Relaxed structures from a DFT study of CNH adsorbed on Si-terminated C54-TiSi2(111)

They can include metastable forms and reference structures, such as a clean host or a free molecule. Learned potentials proposed many of the starting structures, and made any amorphous part.

A slab (CHNSi48Ti24), relaxed in rev-vdW-DF2 with the first 30 atoms held:
75
Lattice="11.8869 0 0 -3.2621 11.4608 0 0 0 22.5" pbc="T T F"
Si 0.07 2.651 6
Si 6.014 2.651 6
Si 2.945 6.471 6
Si 8.889 6.471 6
Si -0.123 10.292 6
Si 5.82 10.292 6
Si 3.042 1.896 6.934
Si 8.986 1.896 6.934
Si -0.026 5.716 6.934
Si 5.917 5.716 6.934
Si 2.849 9.536 6.934
Si 8.792 9.536 6.934
Ti 5.072 0.384 7.256
Ti 11.016 0.384 7.256
Ti 2.004 4.204 7.256
Ti 7.947 4.204 7.256
Ti -1.065 8.024 7.256
Ti 4.879 8.024 7.256
Ti -0.968 3.448 8.19
Ti 4.975 3.448 8.19
Ti 1.907 7.269 8.19
Ti 7.85 7.269 8.19
Ti -1.162 11.089 8.19
Ti 4.782 11.089 8.19
Si 1.062 1.936 8.512
Si 7.005 1.936 8.512
Si 3.937 5.757 8.512
Si 9.88 5.757 8.512
Si 0.868 9.577 8.512
Si 6.812 9.577 8.512
Si 0.925 5.042 9.44
Si 4 1.212 9.464
Si 9.949 1.208 9.454
Si 6.878 5.022 9.481
Si -2.14 8.843 9.453
Si 3.803 8.854 9.452
Si 8.877 3.451 9.739
Si -0.142 7.273 9.727
Si 5.816 7.267 9.745
Si 2.731 11.094 9.714
Si 8.656 11.074 9.717
Si 2.908 3.469 9.75
Si -0.026 2.729 10.531
Si 5.909 2.699 10.52
Si 8.764 6.507 10.538
Si -0.249 10.34 10.534
Si 5.702 10.335 10.535
Si 2.841 6.577 10.642
Ti 1.964 1.153 11.081
Ti 7.946 1.18 11.111
Ti -1.075 5.015 11.125
Ti 7.747 8.814 11.119
Ti 1.776 8.862 11.077
Ti 4.823 4.962 11.272
Ti 4.966 0.406 11.89
Ti 10.892 0.437 11.893
Ti 7.821 4.27 11.899
Ti -1.17 8.059 11.9
Ti 4.754 8.119 11.859
Ti 1.891 4.274 11.967
Si -2.299 10.366 12.236
Si 3.641 10.367 12.24
Si 3.782 2.54 12.35
Si 9.755 2.748 12.259
Si 0.88 6.601 12.254
Si 6.652 6.567 12.322
Si 6.23 2.522 12.854
Si 0.189 2.587 12.883
Si 9.007 6.446 12.891
Si 0.041 10.221 12.892
Si 5.98 10.244 12.894
C 3.769 4.717 13.146
Si 3.316 6.487 13.164
N 3.171 3.582 13.672
H 2.822 3.508 14.631

A slab (CHNSi48Ti24), relaxed in rev-vdW-DF2 with the first 30 atoms held:
75
Lattice="11.8869 0 0 -3.2621 11.4608 0 0 0 22.5" pbc="T T F"
Si 0.07 2.651 6
Si 6.014 2.651 6
Si 2.945 6.471 6
Si 8.889 6.471 6
Si -0.123 10.292 6
Si 5.82 10.292 6
Si 3.042 1.896 6.934
Si 8.986 1.896 6.934
Si -0.026 5.716 6.934
Si 5.917 5.716 6.934
Si 2.849 9.536 6.934
Si 8.792 9.536 6.934
Ti 5.072 0.384 7.256
Ti 11.016 0.384 7.256
Ti 2.004 4.204 7.256
Ti 7.947 4.204 7.256
Ti -1.065 8.024 7.256
Ti 4.879 8.024 7.256
Ti -0.968 3.448 8.19
Ti 4.975 3.448 8.19
Ti 1.907 7.269 8.19
Ti 7.85 7.269 8.19
Ti -1.162 11.089 8.19
Ti 4.782 11.089 8.19
Si 1.062 1.936 8.512
Si 7.005 1.936 8.512
Si 3.937 5.757 8.512
Si 9.88 5.757 8.512
Si 0.868 9.577 8.512
Si 6.812 9.577 8.512
Si 0.918 5.016 9.441
Si -2.117 8.839 9.443
Si 4.008 1.233 9.465
Si 9.955 1.193 9.465
Si 6.876 5.015 9.451
Si 3.797 8.848 9.461
Si 8.872 3.447 9.732
Si 2.922 3.461 9.716
Si -0.165 7.242 9.71
Si 5.794 7.255 9.712
Si 2.727 11.092 9.718
Si 8.676 11.074 9.727
Si -0.062 2.677 10.528
Si 2.799 6.508 10.54
Si 8.78 6.485 10.538
Si -0.278 10.348 10.514
Si 5.878 2.742 10.634
Si 5.732 10.284 10.742
Ti 1.721 8.791 11.048
Ti 1.996 1.188 11.145
Ti 7.907 1.192 11.121
Ti -1.061 4.984 11.125
Ti 4.846 5.043 11.064
Ti 7.8 8.775 11.078
Ti 10.897 0.432 11.894
Ti 1.858 4.244 11.874
Ti 7.812 4.241 11.899
Ti 4.786 8.026 11.887
Ti -1.175 8.071 11.891
Ti 5.058 0.471 11.972
Si 6.738 6.554 12.242
Si 9.735 2.723 12.29
Si 3.873 2.811 12.287
Si 0.782 6.545 12.254
Si 3.502 10.068 12.262
Si -2.33 10.358 12.292
Si 0.192 2.6 12.882
Si 3.14 6.37 12.894
Si 9.061 6.406 12.895
Si 0.033 10.256 12.85
C 7.052 0.358 12.956
Si 6.116 2.77 13.129
Si 5.567 11.091 13.157
N 6.167 1.071 13.8
H 5.875 0.691 14.706

A slab (CHNSi48Ti24), relaxed in rev-vdW-DF2 with the first 30 atoms held:
75
Lattice="11.8869 0 0 -3.2621 11.4608 0 0 0 22.5" pbc="T T F"
Si 0.07 2.651 6
Si 6.014 2.651 6
Si 2.945 6.471 6
Si 8.889 6.471 6
Si -0.123 10.292 6
Si 5.82 10.292 6
Si 3.042 1.896 6.934
Si 8.986 1.896 6.934
Si -0.026 5.716 6.934
Si 5.917 5.716 6.934
Si 2.849 9.536 6.934
Si 8.792 9.536 6.934
Ti 5.072 0.384 7.256
Ti 11.016 0.384 7.256
Ti 2.004 4.204 7.256
Ti 7.947 4.204 7.256
Ti -1.065 8.024 7.256
Ti 4.879 8.024 7.256
Ti -0.968 3.448 8.19
Ti 4.975 3.448 8.19
Ti 1.907 7.269 8.19
Ti 7.85 7.269 8.19
Ti -1.162 11.089 8.19
Ti 4.782 11.089 8.19
Si 1.062 1.936 8.512
Si 7.005 1.936 8.512
Si 3.937 5.757 8.512
Si 9.88 5.757 8.512
Si 0.868 9.577 8.512
Si 6.812 9.577 8.512
Si 3.802 8.855 9.448
Si 3.995 1.222 9.457
Si 9.954 1.212 9.454
Si 0.925 5.032 9.451
Si 6.877 5.031 9.469
Si -2.148 8.833 9.461
Si 8.871 3.438 9.71
Si 2.904 3.462 9.71
Si -0.143 7.27 9.725
Si 2.704 11.097 9.713
Si 8.678 11.085 9.733
Si 5.803 7.272 9.775
Si -0.05 2.7 10.538
Si 8.761 6.486 10.52
Si 5.718 10.335 10.531
Si 5.894 2.691 10.592
Si 2.837 6.544 10.555
Si -0.267 10.331 10.552
Ti 1.982 1.18 11.124
Ti 7.95 1.184 11.119
Ti -1.065 4.998 11.124
Ti 1.782 8.825 11.108
Ti 7.743 8.808 11.143
Ti 4.87 4.989 11.16
Ti 4.907 0.415 11.918
Ti 10.891 0.445 11.892
Ti 1.876 4.257 11.895
Ti 7.806 4.298 11.877
Ti -1.194 8.084 11.884
Ti 4.723 8.124 11.896
Si 3.872 2.73 12.166
Si 0.775 6.569 12.242
Si 3.628 10.37 12.172
Si 9.748 2.737 12.261
Si -2.315 10.378 12.264
Si 6.532 6.618 12.804
Si 0.192 2.619 12.898
C 5.968 4.852 12.92
Si 3.126 6.41 12.919
Si 8.973 6.52 12.862
Si 0.025 10.213 12.92
Si 5.95 10.282 12.897
Si 6.338 2.156 12.999
N 6.596 3.829 13.646
H 7.062 4.034 14.536

A slab (CHNSi48Ti24), relaxed in rev-vdW-DF2 with the first 30 atoms held:
75
Lattice="11.8869 0 0 -3.2621 11.4608 0 0 0 22.5" pbc="T T F"
Si 0.07 2.651 6
Si 6.014 2.651 6
Si 2.945 6.471 6
Si 8.889 6.471 6
Si -0.123 10.292 6
Si 5.82 10.292 6
Si 3.042 1.896 6.934
Si 8.986 1.896 6.934
Si -0.026 5.716 6.934
Si 5.917 5.716 6.934
Si 2.849 9.536 6.934
Si 8.792 9.536 6.934
Ti 5.072 0.384 7.256
Ti 11.016 0.384 7.256
Ti 2.004 4.204 7.256
Ti 7.947 4.204 7.256
Ti -1.065 8.024 7.256
Ti 4.879 8.024 7.256
Ti -0.968 3.448 8.19
Ti 4.975 3.448 8.19
Ti 1.907 7.269 8.19
Ti 7.85 7.269 8.19
Ti -1.162 11.089 8.19
Ti 4.782 11.089 8.19
Si 1.062 1.936 8.512
Si 7.005 1.936 8.512
Si 3.937 5.757 8.512
Si 9.88 5.757 8.512
Si 0.868 9.577 8.512
Si 6.812 9.577 8.512
Si 0.915 5.025 9.444
Si -2.124 8.841 9.447
Si 4.003 1.239 9.455
Si 9.956 1.205 9.462
Si 6.869 5.022 9.453
Si 3.804 8.851 9.458
Si 8.877 3.45 9.748
Si 2.918 3.464 9.724
Si -0.154 7.262 9.727
Si 5.793 7.267 9.708
Si 2.717 11.102 9.728
Si 8.671 11.073 9.726
Si -0.057 2.68 10.538
Si 2.802 6.524 10.53
Si 8.778 6.499 10.537
Si -0.262 10.339 10.528
Si 5.898 2.733 10.641
Si 5.696 10.326 10.572
Ti 2.006 1.187 11.142
Ti -1.067 4.987 11.131
Ti 4.837 5.042 11.071
Ti 1.769 8.819 11.107
Ti 7.762 8.796 11.075
Ti 7.93 1.158 11.216
Ti 10.882 0.442 11.893
Ti 4.97 0.489 11.935
Ti 7.798 4.25 11.9
Ti 1.84 4.271 11.876
Ti -1.199 8.088 11.893
Ti 4.788 8.051 11.899
Si 6.72 6.539 12.215
Si 9.726 2.728 12.323
Si 3.817 2.812 12.299
Si 0.756 6.572 12.258
Si -2.338 10.373 12.277
Si 3.641 10.187 12.358
C 6.933 0.452 12.939
Si 0.184 2.623 12.892
Si 3.101 6.404 12.883
Si 9.045 6.409 12.899
Si 6.134 10.101 12.905
Si 0.01 10.264 12.877
Si 6.043 2.858 13.144
N 6.09 1.139 13.783
H 5.707 0.724 14.639

A slab (CHNSi48Ti24), relaxed in rev-vdW-DF2 with the first 30 atoms held:
75
Lattice="11.8869 0 0 -3.2621 11.4608 0 0 0 22.5" pbc="T T F"
Si 0.07 2.651 6
Si 6.014 2.651 6
Si 2.945 6.471 6
Si 8.889 6.471 6
Si -0.123 10.292 6
Si 5.82 10.292 6
Si 3.042 1.896 6.934
Si 8.986 1.896 6.934
Si -0.026 5.716 6.934
Si 5.917 5.716 6.934
Si 2.849 9.536 6.934
Si 8.792 9.536 6.934
Ti 5.072 0.384 7.256
Ti 11.016 0.384 7.256
Ti 2.004 4.204 7.256
Ti 7.947 4.204 7.256
Ti -1.065 8.024 7.256
Ti 4.879 8.024 7.256
Ti -0.968 3.448 8.19
Ti 4.975 3.448 8.19
Ti 1.907 7.269 8.19
Ti 7.85 7.269 8.19
Ti -1.162 11.089 8.19
Ti 4.782 11.089 8.19
Si 1.062 1.936 8.512
Si 7.005 1.936 8.512
Si 3.937 5.757 8.512
Si 9.88 5.757 8.512
Si 0.868 9.577 8.512
Si 6.812 9.577 8.512
Si 9.935 1.217 9.428
Si 0.899 5.036 9.44
Si 6.891 5.035 9.45
Si 4.024 1.22 9.478
Si 3.789 8.83 9.455
Si -2.134 8.861 9.46
Si 2.898 3.442 9.735
Si 8.886 3.457 9.728
Si -0.153 7.281 9.736
Si 5.796 7.274 9.719
Si 2.743 11.085 9.727
Si 8.665 11.101 9.716
Si 5.988 2.742 10.524
Si 2.799 6.465 10.533
Si 8.77 6.543 10.535
Si 5.671 10.308 10.539
Si -0.227 10.352 10.531
Si -0.051 2.71 10.691
Ti 7.948 1.172 11.097
Ti -1.102 5.016 11.072
Ti 4.901 5.011 11.114
Ti 1.786 8.802 11.136
Ti 7.741 8.832 11.118
Ti 2.032 1.25 11.223
Ti 4.994 0.442 11.889
Ti 10.76 0.357 11.862
Ti 1.842 4.228 11.943
Ti 7.873 4.269 11.896
Ti -1.209 8.125 11.899
Ti 4.742 8.051 11.891
Si 9.894 2.757 12.191
Si 6.716 6.565 12.242
Si 3.981 2.765 12.316
Si 0.689 6.538 12.275
Si 3.621 10.348 12.254
Si -2.352 10.428 12.279
Si 6.302 2.531 12.899
Si 9.053 6.446 12.894
Si 3.022 6.47 12.884
Si 5.932 10.154 12.918
Si -0.019 10.343 12.898
C 1.808 2.394 13.095
Si 0.29 1.528 13.396
N 2.819 3.179 13.639
H 2.831 3.52 14.603
